Relaxed crystal structures

Pb2HfTiO6 (R3m), relaxed in HSE06:
{"group": "R3m", "cell": {"a": 5.706, "c": 14.17}, "sites": [["Pb", "3a", 0, 0, 0], ["Pb", "3a", 0, 0, 0.4966], ["Hf", "3a", 0, 0, 0.7286], ["Ti", "3a", 0, 0, 0.2294], ["O", "9b", 0.1666, 0.8334, 0.2943], ["O", "9b", 0.1762, 0.8238, 0.799]]}

Bi2HgTiO6 (R3), relaxed in HSE06:
{"group": "R3", "cell": {"a": 5.834, "c": 14.835}, "sites": [["Bi", "3a", 0, 0, 0.296], ["Bi", "3a", 0, 0, 0.8026], ["Hg", "3a", 0, 0, 0.0437], ["Ti", "3a", 0, 0, 0.506], ["O", "9b", 0.0852, 0.4005, 0.0684], ["O", "9b", 0.681, 0.9245, 0.5588]]}

Pb2HfTiO6 (P4mm), relaxed in HSE06:
{"group": "P4mm", "cell": {"a": 5.637, "c": 4.28}, "sites": [["Pb", "2c", 0.5, 0, 0], ["Ti", "1a", 0, 0, 0.4492], ["Hf", "1b", 0.5, 0.5, 0.4336], ["O", "1a", 0, 0, 0.8527], ["O", "1b", 0.5, 0.5, 0.896], ["O", "4d", 0.2423, 0.2423, 0.3571]]}

Pb2HfTiO6 (Cm), relaxed in HSE06:
{"group": "Cm", "cell": {"a": 5.941, "b": 5.778, "c": 7.946, "beta": 89.61}, "sites": [["Pb", "2a", 0.5, 0, 0.24], ["Pb", "2a", 0.4996, 0, 0.7582], ["Ti", "2a", 0.9683, 0, 0.9881], ["Hf", "2a", 0.9419, 0, 0.4882], ["O", "2a", 0.8996, 0, 0.2234], ["O", "2a", 0.8982, 0, 0.7475], ["O", "4b", 0.1537, 0.2485, 0.9829], ["O", "4b", 0.1638, 0.2628, 0.4797]]}

Tl2TiWO6 (R3m), relaxed in HSE06:
{"group": "R3m", "cell": {"a": 5.727, "c": 14.329}, "sites": [["Tl", "3a", 0, 0, 0], ["Tl", "3a", 0, 0, 0.5051], ["W", "3a", 0, 0, 0.7546], ["Ti", "3a", 0, 0, 0.2703], ["O", "9b", 0.1651, 0.8349, 0.3242], ["O", "9b", 0.1572, 0.8428, 0.8162]]}

Pb2TiSnO6 (R3m), relaxed in HSE06:
{"group": "R3m", "cell": {"a": 5.669, "c": 13.999}, "sites": [["Pb", "3a", 0, 0, 0], ["Pb", "3a", 0, 0, 0.4942], ["Sn", "3a", 0, 0, 0.728], ["Ti", "3a", 0, 0, 0.2307], ["O", "9b", 0.167, 0.833, 0.2989], ["O", "9b", 0.1762, 0.8238, 0.8014]]}

Pb2HfTiO6 (Pmm2), relaxed in HSE06:
{"group": "Pmm2", "cell": {"a": 4.019, "b": 7.935, "c": 4.279}, "sites": [["Pb", "2h", 0.5, 0.242, 0], ["Ti", "1a", 0, 0, 0.4482], ["Hf", "1b", 0, 0.5, 0.4338], ["O", "1a", 0, 0, 0.8528], ["O", "1b", 0, 0.5, 0.8935], ["O", "2g", 0, 0.2389, 0.3547], ["O", "1c", 0.5, 0, 0.3589], ["O", "1d", 0.5, 0.5, 0.3538]]}
